Relaxed structures from a DFT study of these cases:
- Re (P63/mmc)
- pseudomorphic Re on Nb(110)

They can include metastable forms and reference structures, such as a clean host or a free molecule. Learned potentials proposed many of the starting structures, and made any amorphous part.

Whole layers (Nb8Re), relaxed in r2SCAN+rVV10 with the first 2 atoms held:
9
Lattice="2.8524 0 0 1.9016 2.6893 0 0 0 38.3" pbc="T T F"
Nb 0 0 2
Nb 0.951 1.345 4.329
Nb 1.901 2.688 6.653
Nb 0.951 1.343 8.974
Nb 1.902 2.686 11.311
Nb 0.952 1.34 13.632
Nb 1.902 2.684 15.94
Nb 0.951 1.339 18.337
Re 1.902 2.683 20.333

Whole layers (Nb8Re), relaxed in PBEsol with the first 2 atoms held:
9
Lattice="2.8331 0 0 1.8887 2.6711 0 0 0 38.0407" pbc="T T F"
Nb 0 0 1.986
Nb 0.944 1.336 4.3
Nb 4.72 2.67 6.614
Nb 3.772 1.331 8.921
Nb 4.712 2.662 11.239
Nb 3.764 1.322 13.547
Nb 4.707 2.655 15.846
Nb 3.762 1.318 18.219
Re 4.706 2.654 20.219

Whole layers (Nb8Re), relaxed in rev-vdW-DF2 with the first 2 atoms held:
9
Lattice="2.8514 0 0 1.9009 2.6883 0 0 0 38.2862" pbc="T T F"
Nb 0 0 1.999
Nb 0.951 1.344 4.327
Nb 0.001 0.001 6.656
Nb 0.953 1.345 8.976
Nb 0.004 0.001 11.308
Nb 0.954 1.346 13.629
Nb 0.003 0.003 15.94
Nb 3.802 1.348 18.33
Re 2.852 0.004 20.34

Whole layers (Nb8Re), relaxed in RPBE with the first 2 atoms held:
9
Lattice="2.8831 0 0 1.9221 2.7182 0 0 0 38.7117" pbc="T T F"
Nb 0 0 2.022
Nb 0.961 1.359 4.376
Nb 2.883 0.002 6.725
Nb 3.845 1.364 9.07
Nb 2.885 0.008 11.43
Nb 3.847 1.369 13.777
Nb 2.886 0.012 16.109
Nb 3.847 1.372 18.532
Re 2.886 0.013 20.541

Whole layers (Nb8Re2), relaxed in r2SCAN+rVV10 with the first 2 atoms held:
10
Lattice="2.8524 0 0 1.9016 2.6893 0 0 0 38.3" pbc="T T F"
Nb 0 0 2
Nb 0.951 1.345 4.329
Nb 0.002 0.002 6.651
Nb 3.807 1.352 8.976
Nb 0.009 0.011 11.307
Nb 0.97 1.355 13.632
Nb 0.035 0.002 15.957
Nb 1.001 1.338 18.277
Re 1.961 2.675 20.467
Re 1.411 1.047 22.398

Whole layers (Nb8Re2), relaxed in r2SCAN+rVV10 with the first 2 atoms held:
10
Lattice="2.8524 0 0 1.9016 2.6893 0 0 0 38.3" pbc="T T F"
Nb 0 0 2
Nb 0.951 1.345 4.329
Nb 0.002 0.002 6.65
Nb 0.956 1.349 8.975
Nb 2.858 0.009 11.306
Nb 3.803 1.361 13.629
Nb 2.838 0.027 15.954
Nb 3.774 1.381 18.274
Re 2.814 0.044 20.464
Re 3.363 1.673 22.395

Whole layers (Nb8Re2), relaxed in PBEsol with the first 2 atoms held:
10
Lattice="2.8331 0 0 1.8887 2.6711 0 0 0 38.0407" pbc="T T F"
Nb 0 0 1.987
Nb 0.944 1.336 4.3
Nb 0.001 0.001 6.612
Nb 0.945 1.336 8.92
Nb 1.893 2.669 11.236
Nb 0.955 1.33 13.543
Nb 1.911 2.66 15.86
Nb 0.975 1.32 18.166
Re 1.925 2.651 20.35
Re 1.411 1.01 22.297

Whole layers (Nb8Re2), relaxed in rev-vdW-DF2 with the first 2 atoms held:
10
Lattice="2.8514 0 0 1.9009 2.6883 0 0 0 38.2862" pbc="T T F"
Nb 0 0 1.999
Nb 0.951 1.344 4.327
Nb 0.002 0.002 6.655
Nb 0.954 1.349 8.978
Nb 0.009 0.005 11.309
Nb 0.967 1.348 13.63
Nb 1.931 2.686 15.961
Nb 0.989 1.337 18.28
Re 1.944 2.677 20.476
Re 1.433 1.021 22.435

Whole layers (Nb8Re2), relaxed in RPBE with the first 2 atoms held:
10
Lattice="2.8831 0 0 1.9221 2.7182 0 0 0 38.7117" pbc="T T F"
Nb 0 0 2.021
Nb 0.961 1.359 4.376
Nb 2.882 0.001 6.723
Nb 3.841 1.361 9.072
Nb 2.882 0.001 11.428
Nb 0.966 1.357 13.777
Nb 1.941 2.708 16.13
Nb 0.992 1.342 18.473
Re 1.961 2.696 20.685
Re 1.429 1.033 22.64

Whole layers (Nb8Re3), relaxed in r2SCAN+rVV10 with the first 2 atoms held:
11
Lattice="2.8524 0 0 1.9016 2.6893 0 0 0 38.3" pbc="T T F"
Nb 0 0 2
Nb 0.951 1.345 4.329
Nb 1.902 2.688 6.651
Nb 0.953 1.341 8.981
Nb 1.906 2.682 11.309
Nb 0.955 1.335 13.636
Nb 1.901 2.68 15.956
Nb 3.78 1.35 18.302
Re 2.791 0.03 20.467
Re 3.709 1.398 22.523
Re 2.363 2.349 24.462

Whole layers (Nb8Re3), relaxed in r2SCAN+rVV10 with the first 2 atoms held:
11
Lattice="2.8524 0 0 1.9016 2.6893 0 0 0 38.3" pbc="T T F"
Nb 0 0 2
Nb 0.951 1.345 4.329
Nb 2.849 0.001 6.65
Nb 3.794 1.348 8.979
Nb 2.836 0.006 11.306
Nb 3.781 1.352 13.633
Nb 2.83 0.006 15.952
Nb 0.948 1.337 18.299
Re 1.934 2.656 20.463
Re 1.014 1.29 22.52
Re 2.359 0.339 24.459

Whole layers (Nb8Re3), relaxed in PBEsol with the first 2 atoms held:
11
Lattice="2.8331 0 0 1.8887 2.6711 0 0 0 38.0407" pbc="T T F"
Nb 0 0 1.987
Nb 0.944 1.336 4.3
Nb 2.833 0.001 6.611
Nb 3.777 1.338 8.923
Nb 2.834 0.004 11.235
Nb 3.777 1.341 13.545
Nb 2.828 0.009 15.854
Nb 3.753 1.358 18.184
Re 2.772 0.047 20.346
Re 3.667 1.417 22.412
Re 2.333 2.36 24.358

Whole layers (Nb8Re3), relaxed in rev-vdW-DF2 with the first 2 atoms held:
11
Lattice="2.8514 0 0 1.9009 2.6883 0 0 0 38.2862" pbc="T T F"
Nb 0 0 1.999
Nb 0.951 1.344 4.327
Nb 1.901 2.687 6.654
Nb 0.951 1.342 8.98
Nb 1.903 2.684 11.306
Nb 0.951 1.339 13.632
Nb 4.749 2.685 15.955
Nb 3.78 1.353 18.299
Re 2.794 0.034 20.473
Re 3.695 1.413 22.549
Re 2.354 2.36 24.505

Whole layers (Nb8Re3), relaxed in RPBE with the first 2 atoms held:
11
Lattice="2.8831 0 0 1.9221 2.7182 0 0 0 38.7117" pbc="T T F"
Nb 0 0 2.021
Nb 0.961 1.359 4.376
Nb 2.883 0 6.722
Nb 0.96 1.357 9.074
Nb 1.922 2.713 11.425
Nb 0.96 1.353 13.777
Nb 1.918 2.713 16.122
Nb 3.818 1.367 18.491
Re 2.818 0.032 20.676
Re 3.738 1.42 22.758
Re 2.386 2.376 24.715

Whole layers (Nb8Re), relaxed in r2SCAN+rVV10 with the first 2 atoms held:
9
Lattice="2.8524 0 0 1.9016 2.6893 0 0 0 38.3" pbc="T T F"
Nb 0 0 2
Nb 0.951 1.345 4.329
Nb 4.749 2.685 6.65
Nb 3.79 1.334 8.974
Nb 4.734 2.673 11.304
Nb 3.78 1.326 13.621
Nb 4.729 2.67 15.955
Re 3.778 1.325 18.114
Nb 4.728 2.67 20.192

Whole layers (Nb8Re), relaxed in PBEsol with the first 2 atoms held:
9
Lattice="2.8331 0 0 1.8887 2.6711 0 0 0 38.0407" pbc="T T F"
Nb 0 0 1.986
Nb 0.944 1.336 4.3
Nb 2.833 0 6.611
Nb 3.776 1.336 8.92
Nb 2.831 0 11.232
Nb 3.776 1.337 13.538
Nb 2.832 0.003 15.859
Re 3.776 1.339 18.016
Nb 2.832 0.004 20.091

Whole layers (Nb8Re), relaxed in rev-vdW-DF2 with the first 2 atoms held:
9
Lattice="2.8514 0 0 1.9009 2.6883 0 0 0 38.2862" pbc="T T F"
Nb 0 0 1.999
Nb 0.951 1.344 4.327
Nb 2.851 0 6.655
Nb 3.8 1.344 8.976
Nb 4.75 2.688 11.303
Nb 0.95 1.344 13.624
Nb 0 0 15.958
Re 0.951 1.343 18.128
Nb 1.9 2.686 20.216

Whole layers (Nb8Re), relaxed in RPBE with the first 2 atoms held:
9
Lattice="2.8831 0 0 1.9221 2.7182 0 0 0 38.7117" pbc="T T F"
Nb 0 0 2.022
Nb 0.961 1.359 4.376
Nb 2.882 0 6.722
Nb 3.842 1.361 9.069
Nb 2.88 0.003 11.424
Nb 3.84 1.363 13.768
Nb 2.878 0.003 16.123
Re 3.839 1.363 18.308
Nb 2.877 0.004 20.396
